Relaxed crystal structures

TbMg2 (P63/mmc), relaxed in PBE:
{"group": "P6_3/mmc", "cell": {"a": 6.073, "c": 9.804}, "sites": [["Tb", "4f", "1/3", "2/3", 0.065], ["Mg", "2a", 0, 0, 0], ["Mg", "6h", 0.8289, 0.6578, 0.25]]}

TbMg (Pm-3m), relaxed in PBE:
{"group": "Pm-3m", "cell": {"a": 3.799}, "sites": [["Tb", "1a", 0, 0, 0], ["Mg", "1b", 0.5, 0.5, 0.5]]}

TbMg3 (Fm-3m), relaxed in PBE:
{"group": "Fm-3m", "cell": {"a": 7.328}, "sites": [["Tb", "4a", 0, 0, 0], ["Mg", "4b", 0.5, 0.5, 0.5], ["Mg", "8c", 0.25, 0.25, 0.25]]}

TbMgAg (P-62m), relaxed in PBE:
{"group": "P-62m", "cell": {"a": 7.721, "c": 4.158}, "sites": [["Tb", "3f", 0.5863, 0, 0], ["Mg", "3g", 0.2454, 0, 0.5], ["Ag", "2d", "1/3", "2/3", 0.5], ["Ag", "1a", 0, 0, 0]]}

Tb2Mg (I4/mmm), relaxed in PBE:
{"group": "I4/mmm", "cell": {"a": 3.684, "c": 12.875}, "sites": [["Mg", "2a", 0, 0, 0], ["Tb", "4e", 0, 0, 0.3412]]}

CaTbMg2 (Fm-3m), relaxed in PBE:
{"group": "Fm-3m", "cell": {"a": 7.756}, "sites": [["Tb", "4a", 0, 0, 0], ["Ca", "4b", 0.5, 0.5, 0.5], ["Mg", "8c", 0.25, 0.25, 0.25]]}

La3Tb2Mg3 (Pn-3m), relaxed in PBE:
{"group": "Pn-3m", "origin": 1, "cell": {"a": 7.923}, "sites": [["La", "2a", 0, 0, 0], ["Tb", "4b", 0.25, 0.25, 0.25], ["La", "4c", 0.75, 0.75, 0.75], ["Mg", "6d", 0, 0.5, 0.5]]}

La2Tb3Mg3 (Pn-3m), relaxed in PBE:
{"group": "Pn-3m", "origin": 1, "cell": {"a": 7.858}, "sites": [["Tb", "2a", 0, 0, 0], ["Tb", "4b", 0.25, 0.25, 0.25], ["La", "4c", 0.75, 0.75, 0.75], ["Mg", "6d", 0, 0.5, 0.5]]}

TbMgZn (P-62m), relaxed in PBE:
{"group": "P-62m", "cell": {"a": 7.523, "c": 4.225}, "sites": [["Tb", "3f", 0.5881, 0, 0], ["Mg", "3g", 0.2456, 0, 0.5], ["Zn", "2d", "1/3", "2/3", 0.5], ["Zn", "1a", 0, 0, 0]]}

TbMgCu (P-62m), relaxed in PBE:
{"group": "P-62m", "cell": {"a": 7.484, "c": 4.006}, "sites": [["Tb", "3f", 0.5851, 0, 0], ["Mg", "3g", 0.242, 0, 0.5], ["Cu", "2d", "1/3", "2/3", 0.5], ["Cu", "1a", 0, 0, 0]]}

CaTb2Mg2 (I4/mmm), relaxed in PBE:
{"group": "I4/mmm", "cell": {"a": 3.83, "c": 20.341}, "sites": [["Ca", "2a", 0, 0, 0], ["Tb", "4e", 0, 0, 0.195], ["Mg", "4e", 0, 0, 0.3979]]}

SrTb2Mg2 (I4/mmm), relaxed in PBE:
{"group": "I4/mmm", "cell": {"a": 3.903, "c": 20.814}, "sites": [["Sr", "2a", 0, 0, 0], ["Tb", "4e", 0, 0, 0.1975], ["Mg", "4e", 0, 0, 0.3887]]}

TbMgPd (P-62m), relaxed in PBE:
{"group": "P-62m", "cell": {"a": 7.53, "c": 4.03}, "sites": [["Tb", "3f", 0.5874, 0, 0], ["Mg", "3g", 0.2444, 0, 0.5], ["Pd", "2d", "1/3", "2/3", 0.5], ["Pd", "1a", 0, 0, 0]]}

TbMg2 (P6/mmm), relaxed in PBE:
{"group": "P6/mmm", "cell": {"a": 5.238, "c": 3.303}, "sites": [["Tb", "1a", 0, 0, 0], ["Mg", "2d", "1/3", "2/3", 0.5]]}
